Relaxed structures: Pm-3m Ni3Si(100) on Im-3m W(100)

4 cells of Ni3Si(100) on 5 of W(100), with [001] along [02-1]; the film is strained by +2.1% and +2.1% in the plane and −2.1% along its normal. The learned potential PET-MAD placed the film on the substrate, for up to three pairs of terminations. DFT then relaxed up to 6 Å on each side of the interface, with the rest of the substrate held and the rest of the film rigid, and the same atoms of each slab alone.

The interface (48 Ni, 16 Si and 40 W atoms), relaxed in r2SCAN+rVV10:
104
Lattice="3.1589 6.3177 0 -6.3177 3.1589 0 0 0 38.4" pbc="T T F"
W -1.573 1.579 6.912
W -4.732 4.738 6.912
W -1.573 4.738 6.912
W 1.586 4.738 6.912
W -1.573 7.897 6.912
W -6.315 3.159 8.307
W -3.156 3.159 8.307
W 0.002 3.159 8.307
W -3.156 6.318 8.307
W 0.002 6.318 8.307
W -1.579 1.58 9.958
W -4.738 4.738 9.958
W -1.579 4.738 9.958
W 1.58 4.738 9.958
W -1.579 7.897 9.958
W 0 0 11.501
W -3.159 3.159 11.501
W 0 3.159 11.501
W -3.159 6.318 11.501
W 0 6.318 11.501
W -1.581 1.577 13.098
W -4.741 4.741 13.098
W -1.579 4.739 13.075
W 1.583 4.736 13.098
W -1.577 7.9 13.098
W 0 0 14.693
W -0.003 3.146 14.667
W -3.171 3.163 14.667
W -3.155 6.331 14.667
W 0.013 6.315 14.667
W -1.579 4.739 16.171
W -1.633 1.559 16.289
W 1.601 4.684 16.289
W -4.759 4.793 16.289
W -1.524 7.918 16.289
W -6.317 3.159 17.811
W -0.252 3.154 17.82
W -3.163 3.413 17.82
W 0.006 6.065 17.82
W -2.905 6.323 17.82
Ni -1.647 1.038 19.325
Ni 2.124 4.671 19.326
Ni -5.279 4.809 19.325
Ni -1.51 8.441 19.325
Ni -2.33 3.216 20.021
Ni -0.053 3.988 20.021
Ni -3.101 5.493 20.022
Ni -0.825 6.264 20.022
Si -6.316 3.161 20.788
Ni -0.652 2.112 21.349
Ni -4.205 3.814 21.348
Ni 1.051 5.665 21.349
Ni -2.503 7.368 21.349
Si -3.156 1.581 21.402
Si -4.736 6.319 21.402
Si -1.577 4.74 21.556
Ni -2.369 3.145 22.987
Ni 0.018 3.948 22.988
Ni -3.172 5.532 22.987
Ni -0.786 6.335 22.987
Ni -1.577 0.803 23.137
Ni -5.514 4.74 23.137
Ni 2.36 4.74 23.137
Ni -1.577 8.677 23.137
Si -3.156 1.581 24.756
Ni -0.787 2.371 24.756
Si -6.315 3.161 24.756
Ni -3.946 3.95 24.756
Si -1.577 4.74 24.756
Ni 0.792 5.53 24.756
Si -4.736 6.319 24.756
Ni -2.367 7.109 24.756
Ni -1.577 0.791 26.449
Ni -4.736 2.371 26.449
Ni -2.367 3.161 26.449
Ni 0.002 3.95 26.449
Ni -5.526 4.74 26.449
Ni -3.156 5.53 26.449
Ni -0.787 6.319 26.449
Ni -3.946 7.899 26.449
Si -3.153 1.582 28.116
Ni -0.789 2.372 28.132
Si -6.312 3.162 28.116
Ni -3.947 3.951 28.132
Si -1.574 4.741 28.116
Ni 0.791 5.531 28.132
Si -4.733 6.321 28.116
Ni -2.368 7.11 28.132
Ni -1.577 0.794 29.825
Ni 0.792 1.585 29.826
Ni -4.736 2.374 29.825
Ni -2.367 3.165 29.826
Ni 0.002 3.953 29.825
Ni 2.372 4.744 29.826
Ni -3.156 5.533 29.825
Ni -0.787 6.324 29.826
Si 0.004 0.007 31.403
Si -3.155 1.586 31.403
Si 1.583 3.165 31.403
Si -1.576 4.745 31.403
Ni -0.785 2.373 31.529
Ni -3.944 3.952 31.529
Ni 0.794 5.532 31.529
Ni -2.365 7.111 31.529

The strained slab of Pm-3m Ni3Si(100) alone (48 Ni and 16 Si atoms), relaxed in r2SCAN+rVV10:
64
Lattice="3.1589 6.3177 0 -6.3177 3.1589 0 0 0 25.6" pbc="T T F"
Ni -1.573 0.793 6.929
Ni -4.732 2.372 6.931
Ni -2.363 3.162 6.93
Ni 0.006 3.952 6.931
Ni -5.521 4.742 6.931
Ni -3.152 5.531 6.93
Ni -0.783 6.322 6.931
Ni -3.942 7.9 6.93
Si -3.151 1.583 8.489
Ni -0.784 2.372 8.529
Si -6.311 3.162 8.489
Ni -3.942 3.952 8.53
Si -1.573 4.742 8.489
Ni 0.797 5.531 8.529
Si -4.731 6.322 8.489
Ni -2.364 7.11 8.53
Ni -1.572 0.792 10.197
Ni -4.733 2.373 10.196
Ni -2.363 3.161 10.196
Ni 0.005 3.952 10.196
Ni -5.521 4.742 10.196
Ni -3.152 5.53 10.197
Ni -0.783 6.322 10.196
Ni -3.943 7.899 10.197
Si -3.152 1.582 11.886
Ni -0.783 2.372 11.886
Si -6.311 3.162 11.886
Ni -3.942 3.951 11.886
Si -1.573 4.741 11.886
Ni 0.796 5.531 11.886
Si -4.732 6.321 11.886
Ni -2.362 7.11 11.886
Ni -1.573 0.793 13.579
Ni -4.732 2.372 13.579
Ni -2.362 3.162 13.579
Ni 0.007 3.951 13.579
Ni -5.521 4.741 13.579
Ni -3.152 5.531 13.579
Ni -0.783 6.321 13.579
Ni -3.942 7.9 13.579
Si -3.149 1.583 15.245
Si -6.308 3.163 15.245
Si -1.57 4.742 15.245
Si -4.728 6.322 15.245
Ni -0.784 2.373 15.262
Ni -3.943 3.953 15.262
Ni 0.795 5.532 15.262
Ni -2.364 7.111 15.262
Ni -1.573 0.796 16.954
Ni -4.732 2.375 16.954
Ni -2.362 3.166 16.956
Ni 0.007 3.954 16.954
Ni -5.521 4.745 16.956
Ni -3.152 5.534 16.954
Ni -0.783 6.325 16.956
Ni -3.942 7.904 16.956
Si -3.151 1.587 18.532
Si -6.31 3.167 18.532
Si -1.572 4.746 18.532
Si -4.73 6.325 18.532
Ni -0.781 2.374 18.659
Ni -3.94 3.953 18.659
Ni 0.798 5.533 18.659
Ni -2.361 7.112 18.659

The interface (48 Ni, 16 Si and 40 W atoms), relaxed in r2SCAN+rVV10:
104
Lattice="3.1589 6.3177 0 -6.3177 3.1589 0 0 0 38.4" pbc="T T F"
W -1.573 1.579 6.957
W -4.732 4.738 6.957
W -1.573 4.738 6.957
W 1.586 4.738 6.957
W -1.573 7.897 6.957
W -6.315 3.159 8.352
W -3.156 3.159 8.352
W 0.002 3.159 8.352
W -3.156 6.318 8.352
W 0.002 6.318 8.352
W -1.579 1.58 10.003
W -4.738 4.738 10.003
W -1.579 4.738 10.003
W 1.58 4.738 10.003
W -1.579 7.897 10.003
W 0 0 11.547
W -3.159 3.159 11.547
W 0 3.159 11.547
W -3.159 6.318 11.547
W 0 6.318 11.547
W -1.584 1.587 13.146
W -4.737 4.742 13.133
W -1.576 4.736 13.148
W 1.581 4.742 13.138
W -1.574 7.898 13.133
W -3.151 3.163 14.7
W 0.006 3.16 14.738
W -3.134 6.32 14.71
W 0.01 6.306 14.739
W 3.145 6.323 14.697
W -4.744 4.743 16.242
W -1.608 1.617 16.332
W 1.585 4.738 16.337
W -1.556 7.89 16.258
W -1.561 4.71 16.351
W -0.066 0.063 17.782
W -3.341 3.203 17.75
W -2.992 6.4 17.83
W 0.234 3.041 17.995
W 0.003 6.165 17.977
Ni -1.807 1.678 19.075
Ni -1.517 4.276 19.19
Si 1.769 4.714 19.427
Ni -3.936 5.325 19.794
Ni -2.192 8.582 19.773
Si 0.229 1.393 19.975
Si -1.628 6.374 19.99
Si -3.226 3.075 20.224
Ni 0.093 5.385 21.008
Ni 0.803 3.123 21.349
Ni 2.323 6.235 21.307
Ni -3.226 7.079 21.441
Ni -1.494 2.321 21.458
Ni -2.335 4.742 21.553
Ni -0.754 7.739 21.6
Ni -4.756 3.855 21.662
Ni -0.702 3.935 23.105
Si 1.566 4.682 23.14
Ni 0.846 6.952 23.108
Si -0.023 1.538 23.194
Si -3.081 3.082 23.2
Ni -3.966 5.52 23.152
Si -1.573 6.236 23.218
Ni -2.434 8.587 23.158
Ni -1.569 2.3 24.835
Ni 0.8 3.09 24.835
Ni -4.728 3.88 24.835
Ni -2.359 4.669 24.835
Ni 0.011 5.459 24.835
Ni 2.38 6.249 24.835
Ni -3.148 7.039 24.835
Ni -0.779 7.828 24.835
Si 0.011 1.511 26.528
Si -3.148 3.09 26.528
Ni -0.779 3.88 26.528
Si 1.59 4.669 26.528
Ni -3.938 5.459 26.528
Si -1.569 6.249 26.528
Ni 0.8 7.038 26.528
Ni -2.359 8.618 26.528
Ni -1.57 2.3 28.204
Ni 0.799 3.089 28.204
Ni -4.729 3.88 28.204
Ni -2.36 4.669 28.204
Ni 0.009 5.459 28.204
Ni 2.378 6.248 28.204
Ni -3.149 7.039 28.204
Ni -0.781 7.827 28.204
Si 0.011 1.512 29.927
Si -3.148 3.092 29.927
Ni -0.78 3.881 29.874
Si 1.59 4.671 29.927
Ni -3.939 5.46 29.874
Si -1.568 6.25 29.927
Ni 0.799 7.04 29.874
Ni -2.36 8.619 29.874
Ni -1.569 2.302 31.47
Ni 0.798 3.091 31.471
Ni -4.728 3.881 31.47
Ni -2.361 4.67 31.471
Ni 0.01 5.461 31.47
Ni 2.377 6.25 31.471
Ni -3.149 7.04 31.47
Ni -0.782 7.829 31.471

The strained slab of Pm-3m Ni3Si(100) alone (48 Ni and 16 Si atoms), relaxed in r2SCAN+rVV10:
64
Lattice="3.1589 6.3177 0 -6.3177 3.1589 0 0 0 25.6" pbc="T T F"
Ni -0.755 3.901 6.912
Ni -3.914 5.481 6.912
Ni 0.824 7.06 6.912
Ni -2.335 8.64 6.912
Si 0.034 1.532 7.111
Si -3.124 3.112 7.111
Si 1.614 4.691 7.111
Si -1.545 6.271 7.111
Ni -1.545 2.322 8.642
Ni 0.824 3.112 8.642
Ni -4.704 3.901 8.642
Ni -2.335 4.691 8.642
Ni 0.034 5.481 8.642
Ni 2.404 6.271 8.642
Ni -3.124 7.06 8.642
Ni -0.755 7.85 8.642
Ni -0.755 3.902 10.316
Ni -3.914 5.481 10.316
Ni 0.824 7.06 10.316
Ni -2.335 8.64 10.316
Si 0.035 1.532 10.396
Si -3.124 3.112 10.396
Si 1.614 4.691 10.396
Si -1.545 6.271 10.396
Ni -1.545 2.322 12.022
Ni 0.824 3.112 12.022
Ni -4.704 3.901 12.022
Ni -2.335 4.691 12.022
Ni 0.034 5.481 12.022
Ni 2.404 6.271 12.022
Ni -3.124 7.06 12.022
Ni -0.755 7.85 12.022
Si 0.034 1.532 13.715
Si -3.124 3.112 13.715
Ni -0.755 3.901 13.715
Si 1.614 4.691 13.715
Ni -3.914 5.481 13.715
Si -1.545 6.271 13.715
Ni 0.824 7.06 13.715
Ni -2.335 8.64 13.715
Ni -1.546 2.322 15.391
Ni 0.823 3.111 15.391
Ni -4.705 3.902 15.391
Ni -2.336 4.69 15.391
Ni 0.033 5.481 15.391
Ni 2.402 6.27 15.391
Ni -3.126 7.06 15.391
Ni -0.757 7.849 15.391
Si 0.035 1.534 17.114
Si -3.124 3.113 17.114
Ni -0.756 3.903 17.061
Si 1.614 4.693 17.114
Ni -3.915 5.482 17.061
Si -1.545 6.272 17.114
Ni 0.823 7.061 17.061
Ni -2.336 8.641 17.061
Ni -1.545 2.324 18.657
Ni 0.822 3.113 18.657
Ni -4.704 3.903 18.657
Ni -2.337 4.692 18.657
Ni 0.034 5.483 18.657
Ni 2.401 6.272 18.657
Ni -3.125 7.062 18.657
Ni -0.758 7.851 18.657
